Relaxed structures: P63/mmc InGaO3(0001) on Fm-3m SrTe(100)

12 cells of InGaO3(0001) on 5 of SrTe(100), with [11-20] along [001]; the film is strained by +0.5% and −3.2% in the plane and +1.3% along its normal. The learned potential PET-MAD placed the film on the substrate, for up to three pairs of terminations. DFT then relaxed up to 6 Å on each side of the interface, with the rest of the substrate held and the rest of the film rigid, and the same atoms of each slab alone.

The interface (36 Ga, 36 In, 108 O, 30 Sr and 30 Te atoms), relaxed in r2SCAN+rVV10:
240
Lattice="4.723 4.723 0 -14.169 9.446 0 0 0 51.84" pbc="T T F"
Te 0.004 0.004 6.714
Te -4.719 4.727 6.714
Te 0.004 4.727 6.714
Te -9.442 9.45 6.714
Te -4.719 9.45 6.714
Sr -2.355 2.364 6.84
Sr -7.078 7.087 6.84
Sr -2.355 7.087 6.84
Sr -11.801 11.81 6.84
Sr -7.078 11.81 6.84
Sr 0.007 0.005 10.056
Te -2.358 2.365 10.098
Te 2.365 2.365 10.098
Sr -4.716 4.728 10.056
Sr 0.007 4.728 10.056
Te -7.081 7.089 10.098
Te -2.358 7.089 10.098
Sr -9.439 9.45 10.056
Sr -4.716 9.45 10.056
Te -7.081 11.812 10.098
Te 0 0 13.406
Sr -2.361 2.361 13.406
Sr 2.361 2.361 13.406
Te -4.723 4.723 13.406
Te 0 4.723 13.406
Sr -7.084 7.085 13.406
Sr -2.362 7.085 13.406
Te -9.446 9.446 13.406
Te -4.723 9.446 13.406
Sr -7.085 11.808 13.406
Sr 0 0 16.745
Te -2.361 2.361 16.745
Te 2.361 2.361 16.745
Sr -4.723 4.723 16.745
Sr 0 4.723 16.745
Te -7.084 7.085 16.745
Te -2.362 7.085 16.745
Sr -9.446 9.446 16.745
Sr -4.723 9.446 16.745
Te -7.085 11.808 16.745
Sr -2.382 2.384 19.96
Te 0.013 4.711 20.02
Te 4.642 4.678 20.142
Te -4.669 4.796 20.088
Sr -7.083 7.107 20.146
Sr -2.329 7.175 20.094
Te -4.726 9.472 20.082
Sr -11.856 11.732 20.077
Te -9.527 9.413 20.165
Sr -7.151 11.764 20.166
Te -2.371 2.39 23.135
Sr -0.073 4.838 23.244
Te -2.145 7.31 23.409
Te -6.992 7.086 23.462
Sr -4.71 9.49 23.473
Te -7.329 11.714 23.467
Sr 4.381 4.509 23.57
Sr -4.522 4.955 23.556
Te 1.9 2.183 23.675
Sr -9.574 9.241 23.693
O 3.127 4.371 25.782
O -3.62 5.699 25.917
O -9.487 7.466 25.901
O -4.204 9.019 25.883
O -10.238 10.444 25.916
O -2.565 2.695 26.008
Ga -11.312 11.987 26.16
Ga -3.718 7.404 26.641
Ga 2.693 5.857 26.748
Ga -2.928 4.261 26.816
Ga -4.391 10.627 26.767
Ga -9.874 8.954 26.885
O 2.077 2.775 27.961
O -2.224 7.037 28.02
O -0.6 0.75 28.097
O -1.401 3.92 28.117
O -7.661 5.459 28.086
O 1.332 5.965 28.203
O -4.971 7.578 28.177
O -8.433 8.569 28.195
O -11.234 9.107 28.223
O -5.701 10.755 28.219
O -9.059 11.642 28.237
O -4.202 4.398 28.268
In 0.154 2.444 29.099
In -0.655 5.602 29.128
In -6.946 7.179 29.118
In -1.473 8.741 29.093
In -8.515 13.443 29.113
In -7.708 10.336 29.181
In -10.833 11.036 29.293
In -3.008 3.139 29.518
In 2.511 4.719 29.455
In -3.81 6.298 29.453
In -4.576 9.442 29.464
In -10.075 7.881 29.582
O -12.735 10.511 30.246
O 0.619 4.179 30.288
O -5.699 5.769 30.298
O -0.203 7.338 30.302
O -6.456 8.919 30.317
O -1.621 1.866 30.397
O -2.423 5.034 30.4
O -8.681 6.566 30.411
O -3.199 8.159 30.385
O -9.524 9.762 30.418
O -7.225 12.089 30.374
O -10.323 12.883 30.366
Ga -1.71 1.875 32.333
O 0.106 2.421 32.333
O -3.042 3.208 32.333
Ga 0.651 4.237 32.333
O 2.468 4.782 32.333
Ga -2.498 5.024 32.333
O -0.681 5.57 32.333
Ga -5.646 5.811 32.333
O -3.83 6.357 32.333
Ga -8.795 6.598 32.333
O -6.978 7.144 32.333
Ga -0.136 7.385 32.333
O -10.127 7.931 32.333
Ga -3.285 8.172 32.333
O -1.468 8.718 32.333
Ga -6.433 8.96 32.333
O -4.617 9.505 32.333
Ga -9.582 9.747 32.333
O -7.765 10.293 32.333
Ga -12.731 10.534 32.333
O -10.914 11.08 32.333
Ga -7.221 12.108 32.333
Ga -10.369 12.896 32.333
O -8.553 13.441 32.333
O -1.698 1.848 34.3
O 0.663 4.21 34.3
O -2.485 4.997 34.3
O -5.634 5.784 34.3
O -8.783 6.571 34.3
O -0.124 7.359 34.3
O -3.273 8.146 34.3
O -6.421 8.933 34.3
O -9.57 9.72 34.3
O -12.719 10.507 34.3
O -7.208 12.082 34.3
O -10.357 12.869 34.3
In 0.128 2.384 35.379
In -3.021 3.171 35.379
In 2.489 4.745 35.379
In -0.659 5.533 35.379
In -3.808 6.32 35.379
In -6.957 7.107 35.379
In -10.105 7.894 35.379
In -1.446 8.681 35.379
In -4.595 9.468 35.379
In -7.744 10.256 35.379
In -10.892 11.043 35.379
In -8.531 13.404 35.379
O -0.408 0.558 36.454
O 1.954 2.919 36.454
O -1.195 3.706 36.454
O -4.344 4.494 36.454
O -7.492 5.281 36.454
O 1.167 6.068 36.454
O -1.982 6.855 36.454
O -5.131 7.642 36.454
O -8.279 8.429 36.454
O -11.428 9.216 36.454
O -5.918 10.791 36.454
O -9.067 11.578 36.454
Ga -0.383 0.544 38.425
O 0.162 2.361 38.426
Ga 1.979 2.906 38.425
O -2.986 3.148 38.426
Ga -1.17 3.693 38.425
Ga -4.319 4.48 38.425
O 2.524 4.722 38.426
Ga -7.467 5.267 38.425
O -0.625 5.509 38.426
Ga 1.192 6.055 38.425
O -3.773 6.296 38.426
Ga -1.957 6.842 38.425
O -6.922 7.084 38.426
Ga -5.106 7.629 38.425
O -10.071 7.871 38.426
Ga -8.254 8.416 38.425
O -1.412 8.658 38.426
Ga -11.403 9.203 38.425
O -4.561 9.445 38.426
O -7.709 10.232 38.426
Ga -5.893 10.778 38.425
O -10.858 11.019 38.426
Ga -9.041 11.565 38.425
O -8.496 13.381 38.426
O -0.405 0.57 40.35
O 1.951 2.928 40.437
O -1.192 3.718 40.35
O -4.346 4.503 40.437
O -7.489 5.293 40.35
O 1.164 6.077 40.437
O -1.979 6.867 40.35
O -5.133 7.651 40.437
O -8.277 8.441 40.35
O -11.431 9.226 40.437
O -5.92 10.8 40.437
O -9.064 11.59 40.35
In 0.102 2.38 41.375
In -0.685 5.529 41.375
In -6.982 7.103 41.375
In -1.472 8.678 41.375
In -7.769 10.252 41.375
In -8.557 13.401 41.375
In -2.978 3.203 41.559
In 2.532 4.778 41.559
In -3.766 6.352 41.559
In -10.063 7.926 41.559
In -4.553 9.501 41.559
In -10.85 11.075 41.559
O -1.639 1.882 42.527
O -2.426 5.031 42.527
O -8.723 6.605 42.527
O -3.213 8.18 42.527
O -9.51 9.754 42.527
O -10.297 12.903 42.527
O 0.603 4.21 42.6
O -5.695 5.784 42.6
O -0.184 7.358 42.6
O -6.482 8.933 42.6
O -12.779 10.507 42.6
O -7.269 12.081 42.6
Ga 0.887 0.966 44.353
Ga 0.1 4.114 44.353
Ga -6.198 5.689 44.353
Ga -0.687 7.263 44.353
Ga -6.985 8.837 44.353
Ga -7.772 11.986 44.353
O 0.403 2.517 45.095
O -5.895 4.091 45.095
O -0.385 5.666 45.095
O -6.682 7.24 45.095
O -12.979 8.814 45.095
O -7.469 10.389 45.095

The strained slab of P63/mmc InGaO3(0001) alone (36 Ga, 36 In and 108 O atoms), relaxed in r2SCAN+rVV10:
180
Lattice="4.723 4.723 0 -14.169 9.446 0 0 0 33.6" pbc="T T F"
O -2.486 2.644 7.229
O 3.024 4.218 7.229
O -3.273 5.792 7.229
O -9.57 7.366 7.229
O -4.061 8.941 7.229
O -10.358 10.515 7.229
Ga -2.861 4.225 7.993
Ga 2.649 5.799 7.993
Ga -3.648 7.374 7.993
Ga -9.945 8.948 7.993
Ga -4.435 10.522 7.993
Ga -10.733 12.097 7.993
O -0.591 0.741 9.43
O -1.378 3.889 9.43
O -7.675 5.464 9.43
O -2.165 7.038 9.43
O -8.462 8.613 9.43
O -9.25 11.761 9.43
O 2.107 2.832 9.5
O -4.19 4.406 9.5
O 1.32 5.981 9.5
O -4.978 7.555 9.5
O -11.275 9.129 9.5
O -5.764 10.704 9.5
In 0.114 2.472 10.409
In -0.674 5.62 10.408
In -6.971 7.195 10.408
In -1.461 8.769 10.409
In -7.758 10.344 10.409
In -8.545 13.492 10.408
In -3.022 3.14 10.756
In 2.488 4.714 10.756
In -3.809 6.289 10.756
In -10.106 7.863 10.756
In -4.596 9.437 10.756
In -10.894 11.012 10.756
O 0.591 4.206 11.613
O -5.707 5.78 11.613
O -0.196 7.354 11.613
O -6.494 8.928 11.613
O -12.791 10.503 11.613
O -7.281 12.077 11.613
O -1.653 1.871 11.7
O -2.44 5.02 11.7
O -8.738 6.594 11.7
O -3.228 8.169 11.7
O -9.525 9.743 11.7
O -10.312 12.892 11.7
Ga -1.738 1.88 13.624
O 0.078 2.426 13.624
O -3.07 3.213 13.624
Ga 0.624 4.242 13.624
O 2.44 4.788 13.624
Ga -2.525 5.029 13.624
O -0.709 5.575 13.624
Ga -5.674 5.816 13.624
O -3.857 6.362 13.624
Ga -8.822 6.603 13.624
O -7.006 7.149 13.624
Ga -0.164 7.391 13.624
O -10.155 7.936 13.624
Ga -3.312 8.178 13.624
O -1.496 8.723 13.624
Ga -6.461 8.965 13.624
O -4.644 9.511 13.624
Ga -9.61 9.752 13.624
O -7.793 10.298 13.624
Ga -12.758 10.539 13.624
O -10.942 11.085 13.624
Ga -7.248 12.114 13.624
Ga -10.397 12.901 13.624
O -8.58 13.447 13.624
O -1.726 1.854 15.592
O 0.635 4.215 15.592
O -2.513 5.002 15.592
O -5.662 5.789 15.592
O -8.81 6.577 15.592
O -0.152 7.364 15.592
O -3.3 8.151 15.592
O -6.449 8.938 15.592
O -9.598 9.725 15.592
O -12.746 10.512 15.592
O -7.236 12.087 15.592
O -10.385 12.874 15.592
In 0.1 2.389 16.671
In -3.048 3.176 16.671
In 2.462 4.751 16.671
In -0.687 5.538 16.671
In -3.835 6.325 16.671
In -6.984 7.112 16.671
In -10.133 7.899 16.671
In -1.474 8.686 16.671
In -4.623 9.474 16.671
In -7.771 10.261 16.671
In -10.92 11.048 16.671
In -8.558 13.409 16.671
O -0.435 0.563 17.746
O 1.926 2.924 17.746
O -1.222 3.712 17.746
O -4.371 4.499 17.746
O -7.52 5.286 17.746
O 1.139 6.073 17.746
O -2.01 6.86 17.746
O -5.158 7.647 17.746
O -8.307 8.434 17.746
O -11.456 9.222 17.746
O -5.946 10.796 17.746
O -9.094 11.583 17.746
Ga -0.41 0.55 19.717
O 0.135 2.366 19.718
Ga 1.951 2.911 19.717
O -3.014 3.153 19.718
Ga -1.197 3.698 19.717
Ga -4.346 4.485 19.717
O 2.496 4.727 19.718
Ga -7.495 5.273 19.717
O -0.652 5.514 19.718
Ga 1.164 6.06 19.717
O -3.801 6.302 19.718
Ga -1.985 6.847 19.717
O -6.95 7.089 19.718
Ga -5.133 7.634 19.717
O -10.098 7.876 19.718
Ga -8.282 8.421 19.717
O -1.439 8.663 19.718
Ga -11.431 9.208 19.717
O -4.588 9.45 19.718
O -7.737 10.237 19.718
Ga -5.92 10.783 19.717
O -10.885 11.025 19.718
Ga -9.069 11.57 19.717
O -8.524 13.386 19.718
O -0.433 0.575 21.642
O -1.22 3.724 21.642
O -7.517 5.298 21.642
O -2.007 6.872 21.642
O -8.304 8.447 21.642
O -9.091 11.595 21.642
O 1.924 2.933 21.728
O -4.374 4.508 21.728
O 1.137 6.082 21.728
O -5.161 7.656 21.728
O -11.458 9.231 21.728
O -5.948 10.805 21.728
In 0.075 2.386 22.666
In -0.713 5.534 22.666
In -7.01 7.109 22.666
In -1.5 8.683 22.666
In -7.797 10.257 22.666
In -8.584 13.406 22.666
In -3.006 3.208 22.851
In 2.504 4.783 22.851
In -3.793 6.357 22.851
In -10.091 7.932 22.851
In -4.58 9.506 22.851
In -10.878 11.08 22.851
O -1.666 1.888 23.819
O -2.453 5.036 23.819
O -8.751 6.611 23.819
O -3.241 8.185 23.819
O -9.538 9.759 23.819
O -10.325 12.908 23.819
O 0.575 4.215 23.892
O -5.722 5.789 23.892
O -0.212 7.364 23.892
O -6.509 8.938 23.892
O -12.807 10.512 23.892
O -7.296 12.087 23.892
Ga 0.859 0.971 25.645
Ga 0.072 4.119 25.645
Ga -6.225 5.694 25.645
Ga -0.715 7.268 25.645
Ga -7.012 8.842 25.645
Ga -7.8 11.991 25.645
O 0.375 2.522 26.387
O -5.922 4.097 26.387
O -0.412 5.671 26.387
O -6.71 7.245 26.387
O -13.007 8.82 26.387
O -7.497 10.394 26.387
